Relaxed point defects in B2AsP (I-42d)

Each is one defect in a periodic cell, named by the atoms that it adds and removes. Nearby atoms may have rearranged, and its site needn't be the most stable one. Unless it was free, the lattice is the bulk crystal's, which may come from another functional.

One B vacancy (As20B39P20, net moment 2.7 μB), relaxed in r2SCAN:
79
Lattice="4.6594 0 9.3046 4.6594 9.3188 0 -18.6377 -13.9782 0" pbc="T T T"
As -13.976 -9.318 0
P -11.651 -6.983 0.003
As -9.325 -4.654 0.001
P -6.993 -2.329 0
As -4.662 0.001 0.001
As 0.003 0.027 0.031
P -2.334 2.332 -0.001
P 2.328 6.989 0
B -15.24 -10.49 1.159
B -12.727 -8.15 1.165
B -10.579 -5.816 1.165
B -8.074 -3.493 1.164
B -5.913 -1.165 1.164
B -1.252 -1.163 1.163
B -3.408 1.162 1.162
B -1.254 3.49 1.163
B 1.245 5.821 1.162
P -11.652 -9.319 2.326
As -9.316 -6.989 2.327
P -6.99 -4.659 2.326
As -9.327 -2.333 2.325
As -4.662 -2.331 2.325
P -2.333 -0.004 2.327
As 0.001 2.3 2.297
P 2.324 4.654 2.321
As 4.657 6.988 2.326
P -11.627 -4.702 2.376
B -12.818 -10.401 3.487
B -10.487 -8.236 3.489
B -8.155 -5.739 3.489
B -10.486 -3.585 3.495
B -5.826 -3.583 3.487
B -3.499 -1.08 3.489
B -1.165 1.073 3.482
B 1.161 3.561 3.472
B 3.491 5.734 3.484
B 5.817 8.232 3.499
P -4.661 -4.668 4.643
As -2.329 -2.331 4.647
As -2.327 2.33 4.649
As 2.326 2.327 4.65
As -11.648 -6.996 4.661
P -9.312 -4.66 4.66
As -6.991 -2.331 4.651
P -4.661 0.003 4.653
P -0.003 -0.001 4.656
P 4.655 4.657 4.65
B -8.244 -8.151 5.819
B -10.4 -5.821 5.819
B -5.741 -5.825 5.813
B -8.236 -3.495 5.821
B -3.577 -3.498 5.806
B -5.742 -1.164 5.815
B -1.084 -1.164 5.817
B 1.076 1.166 5.816
B 3.575 3.492 5.814
B 5.731 5.824 5.815
As -11.648 -9.31 6.971
P -9.32 -6.98 6.988
As -6.987 -4.658 6.983
P -4.653 -2.33 6.968
P -0.003 -2.329 6.979
As -2.333 0.003 6.98
As 2.331 0.001 6.984
P -0.003 2.331 6.979
P 4.658 2.331 6.977
As 2.328 4.659 6.977
B -12.818 -10.561 8.134
B -10.487 -8.068 8.145
B -5.825 -3.402 8.137
B -1.168 -3.408 8.143
B -3.498 -1.251 8.141
B 1.165 -1.249 8.143
B -1.169 1.254 8.144
B 1.158 3.413 8.143
B -8.156 -5.892 8.158
B 3.497 1.257 8.15
P -11.628 -11.609 9.256
As 4.655 4.658 9.303
